Relaxed crystal structures

Nb2S5 (R-3m), relaxed in r2SCAN+rVV10:
{"group": "R-3m", "cell": {"a": 3.347, "c": 41.36}, "sites": [["Nb", "6c", 0, 0, 0.24], ["S", "3a", 0, 0, 0], ["S", "6c", 0, 0, 0.056], ["S", "6c", 0, 0, 0.1305]]}

Nb2S5 (P21/m), relaxed in r2SCAN+rVV10:
{"group": "P2_1/m", "cell": {"a": 8.853, "b": 3.376, "c": 10.143, "beta": 115.88}, "sites": [["Nb", "2e", 0.2222, 0.25, 0.1391], ["Nb", "2e", 0.0533, 0.75, 0.4055], ["S", "2e", 1.0081, 0.75, 0.132], ["S", "2e", 0.3447, 0.75, 0.027], ["S", "2e", 0.4565, 0.75, 0.2512], ["S", "2e", 0.2638, 0.25, 0.4078], ["S", "2e", 0.8298, 0.25, 0.3263]]}

Nb2S5 (P21/m), relaxed in r2SCAN+rVV10:
{"group": "P2_1/m", "cell": {"a": 6.442, "b": 3.328, "c": 12.993, "beta": 98.5}, "sites": [["Nb", "2e", 0.1488, 0.25, 0.1396], ["Nb", "2e", 0.1331, 0.75, 0.3833], ["S", "2e", 0.8786, 0.75, 0.0677], ["S", "2e", 0.4023, 0.75, 0.1105], ["S", "2e", 0.8985, 0.25, 0.2745], ["S", "2e", 0.3702, 0.25, 0.3192], ["S", "2e", 0.2046, 0.25, 0.526]]}

Nb2S5 (Pmma), relaxed in r2SCAN+rVV10:
{"group": "Pmma", "cell": {"a": 27.68, "b": 3.391, "c": 8.881}, "sites": [["Nb", "2a", 0, 0, 0], ["Nb", "4j", 0.069, 0.5, 0.2019], ["Nb", "4i", 0.1591, 0, 0.4975], ["Nb", "2f", 0.25, 0.5, 0.1928], ["S", "4i", 0.0924, 0, 1.0207], ["S", "4j", 0.9841, 0.5, 0.2001], ["S", "4i", 0.0705, 0, 0.4108], ["S", "4j", 0.1617, 0.5, 0.2892], ["S", "4j", 0.1958, 0.5, 0.6769], ["S", "4j", 0.1224, 0.5, 0.6776], ["S", "2e", 0.25, 0, 0.4021], ["S", "4i", 0.2132, 0, 0.0138]]}

Nb2S5 (P21/m), relaxed in r2SCAN+rVV10:
{"group": "P2_1/m", "cell": {"a": 11.593, "b": 3.361, "c": 28.94, "beta": 87.94}, "sites": [["Nb", "2e", 0.3271, 0.25, 0.1903], ["Nb", "2e", 0.1928, 0.75, 0.0762], ["Nb", "2e", 0.6002, 0.75, 0.1154], ["Nb", "2e", 0.9212, 0.25, 0.1523], ["Nb", "2e", 0.134, 0.25, 0.3957], ["Nb", "2e", 0.3851, 0.75, 0.3964], ["Nb", "2e", 0.6352, 0.25, 0.3954], ["Nb", "2e", 0.8843, 0.75, 0.3948], ["S", "2e", 0.3705, 0.75, 0.1272], ["S", "2e", 0.1506, 0.25, 0.139], ["S", "2e", 0.2038, 0.75, 0.2338], ["S", "2e", 0.3146, 0.25, 0.0318], ["S", "2e", 0.3905, 0.75, 0.2464], ["S", "2e", 0.1318, 0.25, 0.0185], ["S", "2e", 0.549, 0.25, 0.179], ["S", "2e", 0.9726, 0.75, 0.089], ["S", "2e", 0.5321, 0.25, 0.059], ["S", "2e", -0.0109, 0.75, 0.2089], ["S", "2e", 0.7506, 0.25, 0.0916], ["S", "2e", 0.7708, 0.75, 0.1757], ["S", "2e", 0.0559, 0.75, 0.3414], ["S", "2e", 0.306, 0.25, 0.3425], ["S", "2e", 0.5555, 0.75, 0.3418], ["S", "2e", 0.8054, 0.25, 0.3408], ["S", "2e", 0.0448, 0.75, 0.449], ["S", "2e", 0.2952, 0.25, 0.4496], ["S", "2e", 0.5469, 0.75, 0.4493], ["S", "2e", 0.7965, 0.25, 0.4486]]}

Nb2S5 (Cm), relaxed in r2SCAN+rVV10:
{"group": "Cm", "cell": {"a": 11.68, "b": 6.537, "c": 31.259, "beta": 94.06}, "sites": [["Nb", "2a", 0, 0, 0], ["Nb", "2a", 0.5, 0, 0], ["Nb", "4b", 0.2491, 0.25, 0], ["Nb", "2a", 0.0295, 0, 0.1948], ["Nb", "2a", 0.5297, 0, 0.1945], ["Nb", "4b", 0.2805, 0.2498, 0.1948], ["Nb", "2a", 0.9561, 0, 0.8056], ["Nb", "2a", 0.4557, 0, 0.8055], ["Nb", "4b", 0.2067, 0.25, 0.8051], ["Nb", "4b", 0.1567, 0.2311, 0.398], ["Nb", "4b", 0.5046, 0.2306, 0.6017], ["S", "2a", 0.1741, 0, 0.0503], ["S", "2a", 0.6742, 0, 0.0504], ["S", "4b", 0.4241, 0.25, 0.05], ["S", "2a", 0.1551, 0, 0.9497], ["S", "2a", 0.6551, 0, 0.9497], ["S", "4b", 0.4051, 0.25, 0.95], ["S", "2a", 0.3554, 0, 0.1445], ["S", "2a", 0.8553, 0, 0.1447], ["S", "4b", 0.1057, 0.2495, 0.1449], ["S", "2a", 0.3752, 0, 0.2453], ["S", "2a", 0.8737, 0, 0.2454], ["S", "4b", 0.1243, 0.2502, 0.2448], ["S", "2a", 0.3003, 0, 0.8553], ["S", "2a", 0.8005, 0, 0.8553], ["S", "4b", 0.051, 0.2503, 0.8552], ["S", "2a", 0.2813, 0, 0.7545], ["S", "2a", 0.7824, 0, 0.7546], ["S", "4b", 0.0312, 0.2503, 0.7552], ["S", "2a", 0.2709, 0, 0.4486], ["S", "2a", 0.0967, 0, 0.4568], ["S", "2a", 0.2208, 0, 0.3404], ["S", "2a", 0.046, 0, 0.346], ["S", "2a", 0.7195, 0, 0.4552], ["S", "2a", 0.4905, 0, 0.3912], ["S", "2a", 0.823, 0, 0.4052], ["S", "2a", 0.5937, 0, 0.3411], ["S", "2a", 0.6128, 0, 0.6545], ["S", "2a", 0.4374, 0, 0.6587], ["S", "2a", 0.5676, 0, 0.5435], ["S", "2a", 0.3927, 0, 0.5502], ["S", "2a", 0.0641, 0, 0.6589], ["S", "2a", 0.8381, 0, 0.5934], ["S", "2a", 0.1708, 0, 0.6099], ["S", "2a", 0.9447, 0, 0.5443]]}

Nb2S5 (C2/m), relaxed in r2SCAN+rVV10:
{"group": "C2/m", "cell": {"a": 18.7, "b": 3.371, "c": 10.145, "beta": 117.9}, "sites": [["Nb", "4i", 0.3569, 0, 0.1472], ["Nb", "4i", 0.775, 0, 0.4065], ["S", "4i", 0.7533, 0, 0.1318], ["S", "4i", 0.9181, 0, 0.0424], ["S", "4i", 0.9694, 0, 0.2697], ["S", "4i", 0.3765, 0, 0.417], ["S", "4i", 0.1674, 0, 0.3208]]}

Nb2S5 (P21/m), relaxed in r2SCAN:
{"group": "P2_1/m", "cell": {"a": 9.091, "b": 3.39, "c": 10.214, "beta": 115.09}, "sites": [["Nb", "2e", 0.2146, 0.25, 0.1368], ["Nb", "2e", 0.0503, 0.75, 0.4043], ["S", "2e", 0.0069, 0.75, 0.1311], ["S", "2e", 0.3368, 0.75, 0.0265], ["S", "2e", 0.4413, 0.75, 0.2469], ["S", "2e", 0.2527, 0.25, 0.4026], ["S", "2e", 0.8348, 0.25, 0.3308]]}
